Relaxed surfaces of HfPtAl (P-62m)

Miller indices refer to the conventional cell with roughly a = 6.7 Å, c = 4.0 Å. A slab's termination, or an adsorbate's site, needn't be the most stable one. Unless it was free, the lattice is the bulk crystal's, which may come from another functional.

A (11-21) slab (12 Al, 12 Hf and 12 Pt atoms), relaxed in r2SCAN with the first 18 atoms held:
36
Lattice="7.8235 0 0 -0.8503 7.7771 0 0 0 24.0173" pbc="T T F"
Pt 6.118 3.755 6.436
Pt 3.068 6.49 6.436
Hf 4.477 1.396 6.654
Al 7.494 1.634 6.736
Hf 0.901 4.603 6.654
Al 0.81 7.628 6.736
Hf 5.802 6.471 7.184
Pt 2.049 2.285 7.532
Al 3.794 4.231 7.453
Pt 5.953 0.822 8.823
Pt 0.17 6.007 8.823
Hf 6.488 3.606 9.039
Hf 2.879 6.841 9.039
Al 3.778 2.052 9.46
Al 1.629 3.978 9.46
Hf 0.838 0.935 9.677
Pt 4.082 4.553 10.11
Al 5.819 6.489 10.121
Pt 3.087 0.535 11.423
Pt 0.196 3.127 11.423
Hf 5.792 1.351 11.616
Hf 0.714 5.905 11.616
Al 5.829 4.316 12.024
Al 3.657 6.263 12.024
Hf 2.906 3.241 12.224
Pt 6.138 6.845 12.626
Al 0.88 0.982 12.665
Pt 5.141 2.77 14.042
Pt 2.195 5.411 14.042
Hf 3.621 0.389 14.124
Hf -0.007 3.641 14.124
Hf 4.898 5.462 14.605
Al 6.57 0.713 14.759
Al -0.006 6.609 14.759
Pt 1.241 1.384 15.064
Al 2.908 3.243 15.213

A (11-21) slab with CO added as an adsorbate (12 Al, 1 C, 12 Hf, 1 O and 12 Pt atoms), relaxed in r2SCAN with the first 18 atoms held:
38
Lattice="7.8235 0 0 -0.8503 7.7771 0 0 0 24.0173" pbc="T T F"
Al 2.9 3.235 6.288
Pt 1.239 1.382 6.439
Al 6.566 0.723 6.747
Al 0.005 6.605 6.747
Hf 4.887 5.451 6.883
Hf 3.618 0.377 7.398
Hf -0.018 3.638 7.398
Pt 5.129 2.766 7.475
Pt 2.192 5.4 7.475
Al 0.886 0.989 8.823
Pt 6.123 6.829 8.835
Hf 2.879 3.211 9.267
Al 5.819 4.328 9.484
Al 3.67 6.255 9.484
Hf 5.77 1.34 9.905
Hf 0.705 5.882 9.905
Pt 3.061 0.506 10.121
Pt 0.17 3.098 10.121
Pt 4.052 4.541 11.398
Al 5.807 6.483 11.428
Hf 0.833 0.877 11.821
Al 1.629 3.912 12.044
Al 3.735 2.031 12.066
Hf 6.436 3.55 12.447
Hf 2.847 6.803 12.518
Pt 5.905 0.832 12.618
Pt 0.16 5.926 12.679
Pt 2.027 2.21 13.991
Al 3.772 4.173 14.051
Hf 5.708 6.513 14.48
Al 7.458 1.569 14.675
Al 0.802 7.558 14.711
Hf 0.892 4.529 14.856
Hf 4.495 1.362 15.024
Pt 6.109 3.709 15.007
Pt 2.945 6.319 15.134
C 4.933 7.593 16.087
O 5.165 0.593 16.884

A (11-21) slab with CO added as an adsorbate (12 Al, 1 C, 12 Hf, 1 O and 12 Pt atoms), relaxed in r2SCAN with the first 18 atoms held:
38
Lattice="7.8235 0 0 -0.8503 7.7771 0 0 0 24.0173" pbc="T T F"
Pt 6.118 3.755 6.436
Pt 3.068 6.49 6.436
Hf 4.477 1.396 6.654
Al 7.494 1.634 6.736
Hf 0.901 4.603 6.654
Al 0.81 7.628 6.736
Hf 5.802 6.471 7.184
Pt 2.049 2.285 7.532
Al 3.794 4.231 7.453
Pt 5.953 0.822 8.823
Pt 0.17 6.007 8.823
Hf 6.488 3.606 9.039
Hf 2.879 6.841 9.039
Al 3.778 2.052 9.46
Al 1.629 3.978 9.46
Hf 0.838 0.935 9.677
Pt 4.082 4.553 10.11
Al 5.819 6.489 10.121
Pt 3.048 0.507 11.396
Pt 0.177 3.117 11.4
Hf 5.778 1.31 11.586
Hf 0.672 5.882 11.608
Al 5.812 4.28 12.046
Al 3.655 6.235 12.02
Hf 2.894 3.225 12.213
Al 0.831 0.987 12.651
Pt 6.115 6.795 12.702
Pt 5.009 2.649 13.983
Pt 2.162 5.317 13.966
Hf 3.555 0.311 14.079
Hf -0.131 3.679 14.324
Al 6.525 0.737 14.672
Hf 4.864 5.364 14.713
Al 0.071 6.545 14.714
Pt 1.168 1.277 15.055
Al 2.798 3.135 15.185
C 6.743 4.81 15.789
O 5.867 5.377 16.545

A (11-21) slab with CO added as an adsorbate (12 Al, 1 C, 12 Hf, 1 O and 12 Pt atoms), relaxed in r2SCAN with the first 18 atoms held:
38
Lattice="7.8235 0 0 -0.8503 7.7771 0 0 0 24.0173" pbc="T T F"
Pt 6.118 3.755 6.436
Pt 3.068 6.49 6.436
Hf 4.477 1.396 6.654
Al 7.494 1.634 6.736
Hf 0.901 4.603 6.654
Al 0.81 7.628 6.736
Hf 5.802 6.471 7.184
Pt 2.049 2.285 7.532
Al 3.794 4.231 7.453
Pt 5.953 0.822 8.823
Pt 0.17 6.007 8.823
Hf 6.488 3.606 9.039
Hf 2.879 6.841 9.039
Al 3.778 2.052 9.46
Al 1.629 3.978 9.46
Hf 0.838 0.935 9.677
Pt 4.082 4.553 10.11
Al 5.819 6.489 10.121
Pt 3.081 0.529 11.431
Pt 0.191 3.12 11.431
Hf 5.791 1.358 11.619
Hf 0.721 5.905 11.619
Al 5.823 4.323 12.035
Al 3.664 6.259 12.035
Hf 2.905 3.24 12.229
Pt 6.145 6.854 12.598
Al 0.873 0.974 12.666
Pt 5.086 2.705 14.014
Pt 2.136 5.35 14.014
Hf 3.567 0.324 14.135
Hf -0.066 3.581 14.134
Hf 4.867 5.428 14.656
Al 6.502 0.639 14.758
Al -0.071 6.533 14.759
Pt 1.181 1.317 15.07
Al 2.858 3.187 15.203
C 5.392 6.023 16.718
O 5.594 6.252 17.827

A (11-21) slab (12 Al, 12 Hf and 12 Pt atoms), relaxed in r2SCAN with the first 18 atoms held:
36
Lattice="7.8235 0 0 -0.8503 7.7771 0 0 0 24.0173" pbc="T T F"
Al 2.9 3.235 6.288
Pt 1.239 1.382 6.439
Al 6.566 0.723 6.747
Al 0.005 6.605 6.747
Hf 4.887 5.451 6.883
Hf 3.618 0.377 7.398
Hf -0.018 3.638 7.398
Pt 5.129 2.766 7.475
Pt 2.192 5.4 7.475
Al 0.886 0.989 8.823
Pt 6.123 6.829 8.835
Hf 2.879 3.211 9.267
Al 5.819 4.328 9.484
Al 3.67 6.255 9.484
Hf 5.77 1.34 9.905
Hf 0.705 5.882 9.905
Pt 3.061 0.506 10.121
Pt 0.17 3.098 10.121
Pt 4.072 4.542 11.389
Al 5.826 6.496 11.395
Hf 0.832 0.924 11.861
Al 3.745 2.047 12.04
Al 1.628 3.945 12.041
Hf 6.461 3.558 12.467
Hf 2.834 6.809 12.467
Pt 5.911 0.826 12.701
Pt 0.176 5.963 12.708
Pt 2.031 2.262 13.989
Al 3.775 4.21 14.054
Hf 5.775 6.443 14.319
Al 7.47 1.601 14.788
Al 0.782 7.599 14.786
Hf 4.45 1.375 14.866
Hf 0.885 4.566 14.868
Pt 6.096 3.726 15.068
Pt 3.043 6.466 15.068
